Relaxed structures from a DFT study of CO2 adsorbed on Ni/Si-terminated NiSi(111)

They can include metastable forms and reference structures, such as a clean host or a free molecule. Learned potentials proposed many of the starting structures, and made any amorphous part.

A slab (CNi42O2Si48), relaxed in rev-vdW-DF2 with the first 51 atoms held:
93
Lattice="12.2077 0 0 -3.6401 9.4845 0 0 0 25" pbc="T T F"
Si 10.925 0.632 6
Si 5.643 3.794 6
Si 0.36 6.955 6
Ni 10.224 2.833 6.214
Ni 4.942 5.995 6.214
Ni -0.341 9.156 6.214
Si 5.426 0.475 6.349
Si 0.144 3.637 6.349
Si 7.069 6.798 6.349
Si 1.746 1.488 6.425
Si 8.671 4.65 6.425
Si 3.389 7.811 6.425
Ni 3.874 2.291 6.56
Ni -1.409 5.453 6.56
Ni 5.516 8.614 6.56
Si 8.455 1.331 6.774
Si 3.172 4.492 6.774
Si -2.11 7.654 6.774
Ni 6.365 2.25 7.511
Ni 1.083 5.412 7.511
Ni 8.008 8.573 7.511
Ni -0.119 1.743 7.78
Ni 6.806 4.905 7.78
Ni 1.523 8.066 7.78
Si 9.998 2.662 8.517
Si 4.716 5.824 8.517
Si -0.567 8.985 8.517
Ni 2.372 1.702 8.731
Ni 9.297 4.863 8.731
Ni 4.015 8.025 8.731
Si 6.102 0.357 8.942
Si 4.499 2.505 8.866
Si 0.82 3.518 8.942
Si -0.783 5.667 8.866
Si 7.745 6.68 8.942
Si 6.142 8.828 8.866
Ni 8.229 1.16 9.077
Ni 2.947 4.321 9.077
Ni -2.336 7.483 9.077
Si 0.603 0.2 9.291
Si 7.528 3.361 9.291
Si 2.246 6.522 9.291
Ni 10.721 1.119 10.028
Ni 5.438 4.28 10.028
Ni 0.156 7.441 10.028
Ni 4.236 0.612 10.296
Ni -1.046 3.773 10.296
Ni 5.879 6.934 10.296
Si 2.147 1.531 11.033
Si 9.072 4.692 11.033
Si 3.789 7.854 11.033
Ni 6.719 0.569 11.24
Ni 8.379 6.883 11.214
Ni 1.424 3.728 11.278
Si 8.851 1.341 11.399
Si 3.574 4.487 11.421
Si -1.694 7.685 11.41
Si 5.19 2.368 11.518
Si -0.109 5.544 11.463
Si 6.827 8.688 11.468
Ni 0.39 0.004 11.571
Ni 7.326 3.189 11.595
Ni 2.024 6.328 11.586
Si -0.308 2.219 11.766
Si 6.609 5.397 11.777
Si 1.332 8.552 11.792
Ni 4.471 6.282 12.532
Ni 9.749 3.115 12.566
Ni -0.784 9.47 12.559
Ni -2.001 5.785 12.804
Ni 4.938 8.889 12.815
Ni 3.302 2.609 12.884
Si 6.605 0.294 13.647
Si 8.202 6.604 13.608
Si 1.231 3.416 13.69
Ni 0.414 5.646 13.712
Ni 7.375 8.823 13.697
Ni 5.813 2.539 13.759
Si 0.939 0.007 13.936
Si 9.493 1.17 13.944
Ni -0.501 1.828 13.928
Ni 6.409 5.031 13.943
Si 2.561 6.325 13.94
Si -1.049 7.541 14.014
Ni 1.162 8.177 13.981
Si 7.974 3.294 14.138
Si 4.225 4.39 14.055
Si 4.263 0.917 14.222
Si -1.197 4.102 14.224
Si 5.841 7.215 14.217
O 10.238 4.093 15.739
C 8.899 3.747 15.838
O 8.346 3.708 16.905

A slab (CNi42O2Si48), relaxed in rev-vdW-DF2 with the first 51 atoms held:
93
Lattice="12.2077 0 0 -3.6401 9.4845 0 0 0 25" pbc="T T F"
Si 10.925 0.632 6
Si 5.643 3.794 6
Si 0.36 6.955 6
Ni 10.224 2.833 6.214
Ni 4.942 5.995 6.214
Ni -0.341 9.156 6.214
Si 5.426 0.475 6.349
Si 0.144 3.637 6.349
Si 7.069 6.798 6.349
Si 1.746 1.488 6.425
Si 8.671 4.65 6.425
Si 3.389 7.811 6.425
Ni 3.874 2.291 6.56
Ni -1.409 5.453 6.56
Ni 5.516 8.614 6.56
Si 8.455 1.331 6.774
Si 3.172 4.492 6.774
Si -2.11 7.654 6.774
Ni 6.365 2.25 7.511
Ni 1.083 5.412 7.511
Ni 8.008 8.573 7.511
Ni -0.119 1.743 7.78
Ni 6.806 4.905 7.78
Ni 1.523 8.066 7.78
Si 9.998 2.662 8.517
Si 4.716 5.824 8.517
Si -0.567 8.985 8.517
Ni 2.372 1.702 8.731
Ni 9.297 4.863 8.731
Ni 4.015 8.025 8.731
Si 6.102 0.357 8.942
Si 4.499 2.505 8.866
Si 0.82 3.518 8.942
Si -0.783 5.667 8.866
Si 7.745 6.68 8.942
Si 6.142 8.828 8.866
Ni 8.229 1.16 9.077
Ni 2.947 4.321 9.077
Ni -2.336 7.483 9.077
Si 0.603 0.2 9.291
Si 7.528 3.361 9.291
Si 2.246 6.522 9.291
Ni 10.721 1.119 10.028
Ni 5.438 4.28 10.028
Ni 0.156 7.441 10.028
Ni 4.236 0.612 10.296
Ni -1.046 3.773 10.296
Ni 5.879 6.934 10.296
Si 2.147 1.531 11.033
Si 9.072 4.692 11.033
Si 3.789 7.854 11.033
Ni 1.458 3.721 11.197
Ni 6.701 0.565 11.345
Ni 8.328 6.889 11.31
Si 8.855 1.365 11.417
Si 3.591 4.51 11.419
Si -1.712 7.64 11.42
Si 6.83 8.719 11.38
Si 5.168 2.381 11.475
Ni 7.318 3.146 11.533
Si -0.109 5.518 11.506
Ni 0.412 0.01 11.575
Ni 2.021 6.311 11.555
Si -0.291 2.238 11.768
Si 6.58 5.355 11.814
Si 1.323 8.516 11.788
Ni -0.775 9.444 12.525
Ni 4.453 6.306 12.585
Ni 9.737 3.112 12.682
Ni 4.987 8.934 12.742
Ni 3.298 2.603 12.847
Ni -2.006 5.731 12.86
Si 1.302 3.502 13.597
Ni 7.45 8.727 13.568
Ni 5.776 2.49 13.687
Ni 0.42 5.692 13.739
Si 8.162 6.507 13.693
Si 6.486 0.184 13.817
Si 7.801 3.536 13.827
Si 9.757 1.104 13.941
Si 2.535 6.432 13.923
Ni -0.358 1.842 13.951
Si 4.144 4.388 14.027
Ni 6.269 5.144 14.038
Si -1.092 7.529 14.022
Ni 1.084 8.183 13.977
Si -2.667 9.452 13.954
Si 4.157 0.928 14.249
Si -1.043 4.041 14.311
Si 5.705 7.367 14.283
C 4.391 9.289 14.839
O 8.75 0.91 15.299
O 4.727 8.13 15.508

A slab (CNi42O2Si48), relaxed in rev-vdW-DF2 with the first 51 atoms held:
93
Lattice="12.2077 0 0 -3.6401 9.4845 0 0 0 25" pbc="T T F"
Si 10.925 0.632 6
Si 5.643 3.794 6
Si 0.36 6.955 6
Ni 10.224 2.833 6.214
Ni 4.942 5.995 6.214
Ni -0.341 9.156 6.214
Si 5.426 0.475 6.349
Si 0.144 3.637 6.349
Si 7.069 6.798 6.349
Si 1.746 1.488 6.425
Si 8.671 4.65 6.425
Si 3.389 7.811 6.425
Ni 3.874 2.291 6.56
Ni -1.409 5.453 6.56
Ni 5.516 8.614 6.56
Si 8.455 1.331 6.774
Si 3.172 4.492 6.774
Si -2.11 7.654 6.774
Ni 6.365 2.25 7.511
Ni 1.083 5.412 7.511
Ni 8.008 8.573 7.511
Ni -0.119 1.743 7.78
Ni 6.806 4.905 7.78
Ni 1.523 8.066 7.78
Si 9.998 2.662 8.517
Si 4.716 5.824 8.517
Si -0.567 8.985 8.517
Ni 2.372 1.702 8.731
Ni 9.297 4.863 8.731
Ni 4.015 8.025 8.731
Si 6.102 0.357 8.942
Si 4.499 2.505 8.866
Si 0.82 3.518 8.942
Si -0.783 5.667 8.866
Si 7.745 6.68 8.942
Si 6.142 8.828 8.866
Ni 8.229 1.16 9.077
Ni 2.947 4.321 9.077
Ni -2.336 7.483 9.077
Si 0.603 0.2 9.291
Si 7.528 3.361 9.291
Si 2.246 6.522 9.291
Ni 10.721 1.119 10.028
Ni 5.438 4.28 10.028
Ni 0.156 7.441 10.028
Ni 4.236 0.612 10.296
Ni -1.046 3.773 10.296
Ni 5.879 6.934 10.296
Si 2.147 1.531 11.033
Si 9.072 4.692 11.033
Si 3.789 7.854 11.033
Ni 6.727 0.579 11.244
Ni 1.434 3.713 11.248
Ni 8.367 6.883 11.218
Si 8.867 1.349 11.412
Si 3.575 4.504 11.416
Si -1.72 7.665 11.404
Si 5.174 2.382 11.477
Si -0.118 5.531 11.464
Si 6.832 8.684 11.495
Ni 0.398 0.009 11.582
Ni 7.302 3.169 11.588
Ni 2.034 6.329 11.578
Si 1.37 8.552 11.723
Si -0.356 2.231 11.787
Si 6.629 5.396 11.796
Ni 4.516 6.294 12.531
Ni 9.733 3.148 12.561
Ni -0.804 9.409 12.583
Ni 3.275 2.592 12.838
Ni 4.958 8.934 12.848
Ni -1.988 5.788 12.877
Si 6.578 0.289 13.647
Si 1.239 3.363 13.634
Si 8.224 6.645 13.643
Ni 5.693 2.494 13.739
Ni 0.511 5.614 13.672
Ni 7.428 8.896 13.725
Si 2.633 6.287 13.944
Ni 1.272 8.135 13.87
Si 0.922 0.429 13.957
Si 9.429 1.238 14.047
Ni -0.644 1.971 13.989
Si 7.824 3.22 13.956
Si 4.235 4.377 14.01
Ni 6.426 5.038 13.982
Si -0.883 7.42 13.99
Si 4.149 0.897 14.229
Si 5.889 7.257 14.214
Si -1.118 4.144 14.256
C -1.481 9.41 15.309
O -1.383 8.101 15.554
O 3.185 0.675 15.712

A slab (CNi42O2Si48), relaxed in rev-vdW-DF2 with the first 51 atoms held:
93
Lattice="12.2077 0 0 -3.6401 9.4845 0 0 0 25" pbc="T T F"
Si 10.925 0.632 6
Si 5.643 3.794 6
Si 0.36 6.955 6
Ni 10.224 2.833 6.214
Ni 4.942 5.995 6.214
Ni -0.341 9.156 6.214
Si 5.426 0.475 6.349
Si 0.144 3.637 6.349
Si 7.069 6.798 6.349
Si 1.746 1.488 6.425
Si 8.671 4.65 6.425
Si 3.389 7.811 6.425
Ni 3.874 2.291 6.56
Ni -1.409 5.453 6.56
Ni 5.516 8.614 6.56
Si 8.455 1.331 6.774
Si 3.172 4.492 6.774
Si -2.11 7.654 6.774
Ni 6.365 2.25 7.511
Ni 1.083 5.412 7.511
Ni 8.008 8.573 7.511
Ni -0.119 1.743 7.78
Ni 6.806 4.905 7.78
Ni 1.523 8.066 7.78
Si 9.998 2.662 8.517
Si 4.716 5.824 8.517
Si -0.567 8.985 8.517
Ni 2.372 1.702 8.731
Ni 9.297 4.863 8.731
Ni 4.015 8.025 8.731
Si 6.102 0.357 8.942
Si 4.499 2.505 8.866
Si 0.82 3.518 8.942
Si -0.783 5.667 8.866
Si 7.745 6.68 8.942
Si 6.142 8.828 8.866
Ni 8.229 1.16 9.077
Ni 2.947 4.321 9.077
Ni -2.336 7.483 9.077
Si 0.603 0.2 9.291
Si 7.528 3.361 9.291
Si 2.246 6.522 9.291
Ni 10.721 1.119 10.028
Ni 5.438 4.28 10.028
Ni 0.156 7.441 10.028
Ni 4.236 0.612 10.296
Ni -1.046 3.773 10.296
Ni 5.879 6.934 10.296
Si 2.147 1.531 11.033
Si 9.072 4.692 11.033
Si 3.789 7.854 11.033
Ni 6.723 0.565 11.237
Ni 1.442 3.709 11.221
Ni 8.341 6.893 11.333
Si 8.855 1.349 11.405
Si 3.58 4.481 11.405
Si -0.072 5.536 11.434
Si -1.698 7.678 11.386
Si 6.817 8.719 11.443
Si 5.18 2.369 11.476
Ni 0.394 0 11.566
Ni 7.316 3.19 11.633
Ni 2.044 6.322 11.574
Si -0.328 2.219 11.789
Si 6.608 5.378 11.81
Si 1.33 8.546 11.789
Ni 4.469 6.271 12.533
Ni 9.739 3.121 12.556
Ni -0.805 9.455 12.577
Ni -1.965 5.75 12.71
Ni 3.288 2.592 12.845
Ni 4.945 8.921 12.819
Si 6.542 0.228 13.628
Si 1.273 3.454 13.619
Ni 5.691 2.473 13.717
Ni 0.448 5.682 13.674
Ni 7.409 8.911 13.712
Si 0.972 0.295 13.892
Si 2.577 6.36 13.935
Si 9.51 1.19 14.025
Ni -0.547 1.94 13.992
Ni 6.294 5.01 14.005
Si 5.998 7.205 13.973
Si 8.787 7.154 13.978
Si -1.01 7.516 13.976
Ni 1.152 8.169 13.988
Si 7.824 2.868 14.132
Si 4.143 4.367 14.054
Si -1.108 4.125 14.157
Si 4.185 0.886 14.276
C 7.821 5.051 15.095
O 8.619 6.056 15.365
O 8.293 3.89 15.523

A slab (CNi42O2Si48), relaxed in rev-vdW-DF2 with the first 51 atoms held:
93
Lattice="12.2077 0 0 -3.6401 9.4845 0 0 0 25" pbc="T T F"
Si 10.925 0.632 6
Si 5.643 3.794 6
Si 0.36 6.955 6
Ni 10.224 2.833 6.214
Ni 4.942 5.995 6.214
Ni -0.341 9.156 6.214
Si 5.426 0.475 6.349
Si 0.144 3.637 6.349
Si 7.069 6.798 6.349
Si 1.746 1.488 6.425
Si 8.671 4.65 6.425
Si 3.389 7.811 6.425
Ni 3.874 2.291 6.56
Ni -1.409 5.453 6.56
Ni 5.516 8.614 6.56
Si 8.455 1.331 6.774
Si 3.172 4.492 6.774
Si -2.11 7.654 6.774
Ni 6.365 2.25 7.511
Ni 1.083 5.412 7.511
Ni 8.008 8.573 7.511
Ni -0.119 1.743 7.78
Ni 6.806 4.905 7.78
Ni 1.523 8.066 7.78
Si 9.998 2.662 8.517
Si 4.716 5.824 8.517
Si -0.567 8.985 8.517
Ni 2.372 1.702 8.731
Ni 9.297 4.863 8.731
Ni 4.015 8.025 8.731
Si 6.102 0.357 8.942
Si 4.499 2.505 8.866
Si 0.82 3.518 8.942
Si -0.783 5.667 8.866
Si 7.745 6.68 8.942
Si 6.142 8.828 8.866
Ni 8.229 1.16 9.077
Ni 2.947 4.321 9.077
Ni -2.336 7.483 9.077
Si 0.603 0.2 9.291
Si 7.528 3.361 9.291
Si 2.246 6.522 9.291
Ni 10.721 1.119 10.028
Ni 5.438 4.28 10.028
Ni 0.156 7.441 10.028
Ni 4.236 0.612 10.296
Ni -1.046 3.773 10.296
Ni 5.879 6.934 10.296
Si 2.147 1.531 11.033
Si 9.072 4.692 11.033
Si 3.789 7.854 11.033
Ni 6.72 0.57 11.241
Ni 8.377 6.884 11.228
Ni 1.421 3.726 11.272
Si 8.852 1.35 11.397
Si 3.572 4.48 11.421
Si -1.692 7.68 11.419
Si 5.189 2.369 11.533
Si -0.11 5.542 11.468
Si 6.83 8.692 11.454
Ni 0.396 0.006 11.569
Ni 7.324 3.178 11.57
Ni 2.025 6.327 11.586
Si -0.316 2.219 11.774
Si 6.606 5.387 11.769
Si 1.337 8.552 11.789
Ni 4.474 6.277 12.53
Ni 9.723 3.125 12.602
Ni -0.777 9.471 12.561
Ni -1.997 5.777 12.826
Ni 4.945 8.881 12.806
Ni 3.298 2.605 12.891
Si 8.196 6.566 13.623
Si 6.625 0.304 13.653
Si 1.233 3.427 13.69
Ni 0.43 5.658 13.701
Ni 7.399 8.807 13.671
Ni 5.851 2.548 13.778
Si 0.951 0.011 13.937
Si 9.516 1.146 13.913
Ni -0.499 1.824 13.944
Ni 6.388 5.049 13.937
Si 2.57 6.333 13.943
Si 4.218 4.389 14.046
Si -1.032 7.542 14.017
Ni 1.177 8.187 13.979
Si 4.283 0.925 14.221
Si 7.992 3.416 14.171
Si -1.163 4.091 14.244
Si 5.845 7.229 14.209
O 8.714 3.685 15.713
C 10.03 4.04 15.92
O 10.449 4.313 17.015
